Relaxed crystal structures

Zn5Al2S8 (C2), relaxed in r2SCAN:
{"group": "C2", "cell": {"a": 7.583, "b": 21.027, "c": 5.34, "beta": 134.69}, "sites": [["Al", "2a", 0, 0.5, 0], ["Al", "2b", 0, 0.6234, 0.5], ["Zn", "2b", 0, 0.1222, 0.5], ["Zn", "2a", 0, 0.2568, 0], ["Zn", "2a", 0, 0.7533, 0], ["Zn", "2b", 0, 0.8831, 0.5], ["Zn", "2b", 0, 0.385, 0.5], ["S", "4c", 0.2577, 0.0627, 0.0129], ["S", "4c", 0.2514, 0.1877, 0.4923], ["S", "4c", 0.2511, 0.3166, -0.0042], ["S", "4c", 0.2544, 0.4462, 0.5049]]}
